Relaxed surfaces of NaSrP (P-62m)

Miller indices refer to the conventional cell with roughly a = 7.7 Å, c = 4.5 Å. A slab's termination, or an adsorbate's site, needn't be the most stable one. Unless it was free, the lattice is the bulk crystal's, which may come from another functional.

A (10-11) slab (18 Na, 18 P and 18 Sr atoms), relaxed in r2SCAN with the first 20 atoms held:
54
Lattice="8.88 0 0 2.2637 13.8287 0 0 0 26.5463" pbc="T T F"
Na 1.464 2.755 11.415
Na 7.036 9.669 11.415
Sr 4.767 4.042 11.733
Sr 10.339 10.957 11.733
Na 7.036 6.588 12.314
Na 3.728 13.502 12.314
P 7.836 3.749 12.654
P 4.527 10.663 12.654
P 3.396 1.625 13.273
Sr 1.459 5.672 13.273
P 8.967 8.539 13.273
Sr 7.031 12.586 13.273
P 4.527 6.415 13.892
P 10.099 13.329 13.892
Na 6.127 1.904 14.233
Na 2.819 8.819 14.233
Sr 0.652 2.074 14.814
Sr 6.224 8.988 14.814
Na 3.728 3.838 15.131
Na 9.3 10.752 15.131
Na 7.624 1.548 7.687
Sr 2.781 2.949 8.297
Sr 8.336 9.703 8.32
Na 4.838 5.763 8.445
Na 10.389 12.366 8.605
P 5.645 2.894 8.994
P 2.3 9.734 9.092
P 1.024 0.655 9.368
P 6.755 7.479 9.571
Sr 4.716 11.482 9.615
Sr 8.058 4.704 9.71
P 7.818 12.14 10.117
P 2.291 5.21 10.152
Na 3.994 0.675 10.252
Na 9.613 7.623 10.392
Sr 4.001 7.932 10.956
Sr 7.257 1.028 11.086
Sr 3.697 12.057 15.448
Sr 6.986 5.122 15.599
Na 3.707 0.559 16.218
Na 9.317 7.459 16.221
P 1.325 4.744 16.414
P 6.856 11.681 16.411
Sr 3.761 6.773 16.909
Sr 9.216 13.769 16.853
P 5.592 2.693 17.001
P 2.349 9.766 17.148
P 0.99 0.672 17.542
P 6.652 7.567 17.463
Na 5.062 9.815 17.93
Na 8.184 3.105 18.104
Sr 2.84 2.903 18.24
Sr 8.373 9.795 18.234
Na 3.067 12.113 18.84

A (10-10) slab (6 Na, 6 P and 6 Sr atoms), relaxed in r2SCAN:
18
Lattice="4.4835 0 0 0 7.665 0 0 0 27.5428" pbc="T T F"
Sr 2.242 2.018 7.792
P 0 3.698 8.434
Na 0 6.513 8.7
P 2.242 0.001 10.299
Na 0 1.782 10.494
Sr 2.242 4.51 10.479
Na 0 6.722 11.995
P 0 3.833 12.732
Sr 2.242 1.579 13.179
Sr 2.242 5.412 14.363
P 0 0 14.81
Na 0 2.89 15.548
Na 0 5.615 17.049
Sr 2.242 0.677 17.064
P 2.242 3.834 17.244
Na 0 2.681 18.843
P 0 7.53 19.109
Sr 2.242 5.85 19.751

A (10-11) slab (9 Na, 9 P and 9 Sr atoms), relaxed in r2SCAN with the first 11 atoms held:
27
Lattice="7.665 0 0 3.8325 8.0104 0 0 0 26.2291" pbc="T T F"
Sr 9.908 6.984 11.098
Na 5.812 2.509 11.415
Sr 6.076 6.045 11.733
Na 0.927 1.179 12.314
P 3.832 0.676 12.654
Sr 3.178 3.764 13.273
P 7.665 3.764 13.273
P 3.832 6.853 13.892
Na 8.592 6.349 14.233
Sr 6.076 1.483 14.814
Na 5.812 5.019 15.131
Na 9.592 7.551 7.679
Sr 6.286 3.745 8.267
Na 4.835 6.759 8.573
P 7.561 6.33 8.995
P 7.532 1.214 9.356
Sr 3.127 1.278 9.723
P 3.949 4.311 10.041
Na 8.76 3.927 10.349
Sr 2.212 0.503 15.701
P 3.932 3.24 16.333
Na 8.79 3.603 16.253
Sr 3.098 6.304 16.935
P 7.67 6.222 16.981
P 7.472 1.242 17.462
Na 4.633 0.718 18.094
Sr 6.265 3.805 18.207

A (11-21) slab (12 Na, 12 P and 12 Sr atoms), relaxed in r2SCAN with the first 18 atoms held:
36
Lattice="8.88 0 0 -1.0444 8.8184 0 0 0 25.6442" pbc="T T F"
P 5.572 2.939 10.613
P 2.264 5.879 10.613
Sr 3.875 0.217 10.862
Sr -0.24 3.874 10.862
Na 7.28 0.616 11.318
Na -0.245 7.302 11.318
Sr 5.332 6.001 11.572
P 1.132 1.274 12.07
Na 3.064 3.448 12.118
P 7.836 5.487 13.526
P 4.527 8.427 13.526
Sr 6.139 2.765 13.775
Sr 2.024 6.422 13.775
Na 3.064 1.032 14.231
Na 0.664 3.164 14.231
Sr 7.596 8.549 14.486
P 3.396 3.821 14.983
Na 5.327 5.995 15.031
P 3.469 0.382 7.904
P -0.029 3.49 7.904
Sr 6.416 1.343 8.008
Sr 0.579 6.529 8.008
Na 6.5 4.81 8.375
Na 4.012 7.02 8.375
Sr 2.873 3.234 8.634
Na 0.757 0.852 8.785
P 6.667 7.503 9.191
Sr 5.481 0.116 16.542
P 7.881 2.229 16.518
Sr -0.529 5.456 16.542
P 1.287 8.089 16.518
Sr 1.888 2.125 17.105
Na 5.597 3.816 17.381
Na 3.131 6.007 17.381
P 5.858 6.592 17.637
Na 7.606 8.56 18.201

A (11-20) slab (9 Na, 9 P and 9 Sr atoms), relaxed in r2SCAN with the first 12 atoms held:
27
Lattice="4.4835 0 0 0 13.2762 0 0 0 26.6333" pbc="T T F"
Na 0 0 11.268
Sr 2.242 2.752 11.532
Sr 2.242 10.524 11.532
Sr 2.242 6.638 12.467
P 2.242 0 13.122
P 0 4.425 13.122
P 0 8.851 13.122
Na 0 1.605 14.048
Na 0 11.671 14.048
Na 0 6.638 15.101
Sr 2.242 3.886 15.365
Sr 2.242 9.39 15.365
Sr 2.242 4.044 7.856
Sr 2.242 9.232 7.856
Sr 2.242 0 8.534
P 0 2.274 9.034
P 0 11.003 9.034
P 2.242 6.638 9.33
Na 0 5.119 10.246
Na 0 8.157 10.246
Sr 2.242 0 16.277
P 0 2.155 16.812
P 2.242 6.638 16.8
P 0 11.121 16.812
Na 0 4.911 17.91
Na 0 8.365 17.91
Na 0 0 18.704

A (20-21) slab (24 Na, 24 P and 24 Sr atoms), relaxed in r2SCAN with the first 34 atoms held:
72
Lattice="11.7966 0 0 -4.9804 14.4984 0 0 0 26.0705" pbc="T T F"
Sr -0.361 1.556 11.246
Sr -2.851 8.805 11.246
P 6.816 6.394 11.257
P 4.326 13.643 11.257
P 5.112 1.756 11.701
Na 8.02 1.775 11.745
Sr 3.654 6 11.701
Na 0.316 7.233 11.658
P 2.622 9.005 11.701
Na 5.53 9.025 11.745
Sr 1.164 13.249 11.701
Na -2.174 14.483 11.658
P 0.918 4.368 12.146
P -1.572 11.617 12.146
Sr 9.553 4.962 12.157
Sr 7.063 12.211 12.157
Na 6.214 4.094 13.035
Na 3.724 11.343 13.035
P 0.918 0.315 13.924
Sr 3.047 2.727 13.914
P -1.572 7.565 13.924
Sr 0.557 9.976 13.914
Na 6.214 1.155 14.325
Na 3.724 8.404 14.325
Na -0.368 2.946 14.413
P 8.52 2.927 14.369
Sr 7.063 7.17 14.369
Na -2.858 10.195 14.413
P 6.03 10.176 14.369
Sr 4.572 14.419 14.369
P 4.326 5.538 14.814
Sr 1.164 6.132 14.825
P 1.836 12.788 14.814
Sr -1.326 13.382 14.825
Na -0.337 1.774 7.699
Na 4.299 0.384 8.662
P 3.591 5.41 8.736
Na 8.951 5.865 8.741
Na 1.898 7.801 8.717
Sr 7.984 0.32 8.849
Sr 5.695 7.643 8.784
P 1.031 12.588 8.754
Na 6.317 13.054 8.928
Sr -2.185 11.904 9.085
P 1.531 0.33 9.166
Sr 0.431 4.959 9.192
P 9.305 3.078 9.325
P -0.894 7.628 9.257
Sr 6.123 3.927 9.625
P 6.688 10.398 9.55
Sr 3.618 11.122 9.67
Na 2.825 2.844 10.136
Na 0.328 10.08 10.21
Na 9.651 5.188 15.878
Na 7.186 12.437 15.922
Sr 6.388 4.016 16.438
Sr 3.946 11.233 16.409
P 1.973 8.778 16.524
P 4.385 1.389 16.742
P 0.352 4.013 16.811
Sr 0.971 1.091 16.866
P -2.072 11.236 16.903
Sr -1.282 8.173 16.989
Na 0.623 11.094 17.14
Sr 7.118 0.028 17.22
Na 2.975 3.828 17.326
P 7.492 6.71 17.326
Sr 4.465 7.22 17.285
Na 7.452 9.563 17.326
P 5.064 14.008 17.328
Na 9.902 2.458 17.462
Na -1.5 13.517 18.377

A (11-22) slab (18 Na, 18 P and 18 Sr atoms), relaxed in r2SCAN with the first 22 atoms held:
54
Lattice="8.88 0 0 0 13.2762 0 0 0 27.4822" pbc="T T F"
Na 3.863 0 11.437
Sr 8.075 3.886 11.57
Sr 8.075 9.39 11.57
Sr 7.269 0 12.042
P 2.264 4.425 12.372
P 6.704 6.638 12.372
P 2.264 8.851 12.372
Na 1.464 1.605 12.84
Na 1.464 11.671 12.84
Na 0.555 6.638 13.372
Sr 4.767 2.752 13.505
Sr 4.767 10.524 13.505
Sr 3.96 6.638 13.977
P 3.396 0 14.307
P 7.836 2.213 14.307
P 7.836 11.063 14.307
Na 7.036 5.033 14.775
Na 7.036 8.243 14.775
Na 6.127 0 15.307
Sr 1.459 3.886 15.44
Sr 1.459 9.39 15.44
Sr 0.652 0 15.912
Sr 6.096 4.111 7.944
Sr 6.096 9.165 7.944
P 4.717 6.638 8.487
P 0.054 4.232 8.677
P 0.054 9.044 8.677
Na 8.061 1.601 9.002
Na 8.061 11.675 9.002
Sr 1.807 6.638 9.133
Na 7.447 6.638 9.495
Sr 2.454 2.715 9.746
Sr 2.454 10.562 9.746
P 1.023 0 10.483
P 5.535 2.319 10.473
P 5.535 10.957 10.473
Na 4.711 5.1 10.913
Na 4.711 8.176 10.913
P 4.612 4.493 16.314
P 4.612 8.784 16.314
P 0.146 6.638 16.739
Na 3.71 1.79 16.846
Na 3.71 11.487 16.846
Na 2.941 6.638 17.155
Sr 6.982 2.583 17.261
Sr 6.982 10.693 17.261
Sr 6.145 6.638 17.639
P 5.581 0 18.184
P 1.025 2.066 18.161
P 1.025 11.21 18.161
Na 0.98 4.654 18.836
Na 0.98 8.622 18.836
Na 8.15 0 19.329
Sr 2.81 0 19.426

A (0001) slab (36 Na, 36 P and 36 Sr atoms), relaxed in r2SCAN:
108
Lattice="13.2762 0 0 0 15.33 0 0 0 28.8506" pbc="T T F"
P 0.462 7.818 7.555
P 6.941 11.564 7.758
Sr 9.62 13.272 7.782
Sr 2.774 6.166 8.027
Sr 0.102 10.613 7.983
Sr 6.248 14.515 8.009
Sr 9.35 9.535 8.064
Sr 4.027 9.951 8.053
Na 13.047 4.886 8.68
Na 2.123 1.29 9.415
Na 11.23 1.341 9.532
Na 8.695 5.156 9.557
P 11.074 11.57 9.63
Na 11.832 7.532 9.736
P 8.7 15.196 9.74
Na 0.137 13.486 9.812
Na 6.705 1.955 9.95
P 2.202 11.428 9.944
P 2.335 4.023 9.977
Na 5.054 4.945 10.026
P 4.398 7.752 10.012
Na 6.664 9.502 10.004
P 4.521 0.007 10.125
Na 1.544 8.484 10.095
Na 4.907 12.436 10.057
Na 8.117 12.258 10.227
P 11.026 3.979 10.272
P 8.92 7.803 10.267
P 0.007 0.104 11.838
Sr 0.06 3.292 11.97
Sr 10.578 13.878 12
Sr 3.901 2.328 12.122
P 6.674 3.918 12.054
Sr 2.712 13.835 12.12
Sr 9.372 2.424 12.17
Sr 2.63 6.147 12.248
Sr 6.674 7.046 12.231
Sr 13.264 10.81 12.194
Sr 6.606 14.665 12.242
Sr 3.844 9.908 12.298
Sr 9.474 9.851 12.323
P 6.552 11.444 12.292
Sr 10.598 6.133 12.376
P 13.253 7.772 12.373
P 8.88 0.064 14.246
Na 11.725 1.044 14.228
Na 1.578 1.019 14.279
Na 6.627 2.014 14.327
P 11.064 11.602 14.256
Na 13.27 13.514 14.301
P 4.406 0.036 14.394
P 2.185 3.893 14.433
Na 4.975 4.803 14.375
P 2.185 11.558 14.417
Na 8.264 12.48 14.363
Na 8.264 4.815 14.488
Na 13.27 5.849 14.55
P 4.406 7.701 14.456
Na 6.627 9.678 14.523
Na 4.975 12.468 14.476
P 11.064 3.937 14.595
P 8.88 7.729 14.604
Na 1.578 8.684 14.571
Na 11.725 8.709 14.622
P 13.253 0.107 16.477
Sr 9.474 2.186 16.528
Sr 10.598 13.798 16.475
Sr 3.844 2.243 16.552
P 6.552 3.779 16.558
Sr 6.606 7 16.609
Sr 2.63 13.812 16.603
Sr 6.674 14.711 16.62
Sr 13.264 3.146 16.657
Sr 2.712 6.17 16.731
Sr 3.901 9.993 16.729
Sr 9.372 10.089 16.68
P 6.674 11.583 16.796
Sr 10.578 6.213 16.851
Sr 0.06 10.957 16.881
P 0.007 7.769 17.013
P 8.92 0.138 18.583
Na 8.117 4.593 18.623
P 11.026 11.644 18.578
P 4.521 7.672 18.725
P 4.398 0.087 18.838
Na 1.544 0.819 18.756
Na 6.664 1.837 18.847
Na 4.907 4.771 18.793
Na 5.054 12.61 18.824
P 2.202 3.763 18.907
Na 6.705 9.62 18.901
P 2.335 11.688 18.874
Na 0.137 5.821 19.038
P 8.7 7.531 19.111
Na 11.832 15.197 19.115
P 11.074 3.905 19.22
Na 11.23 9.006 19.319
Na 8.695 12.821 19.294
Na 2.123 8.955 19.436
Na 13.047 12.551 20.17
Sr 9.35 1.87 20.786
Sr 4.027 2.286 20.798
Sr 6.248 6.85 20.842
Sr 2.774 13.831 20.823
Sr 0.102 2.948 20.868
P 6.941 3.899 21.093
Sr 9.62 5.607 21.068
P 0.462 0.153 21.295
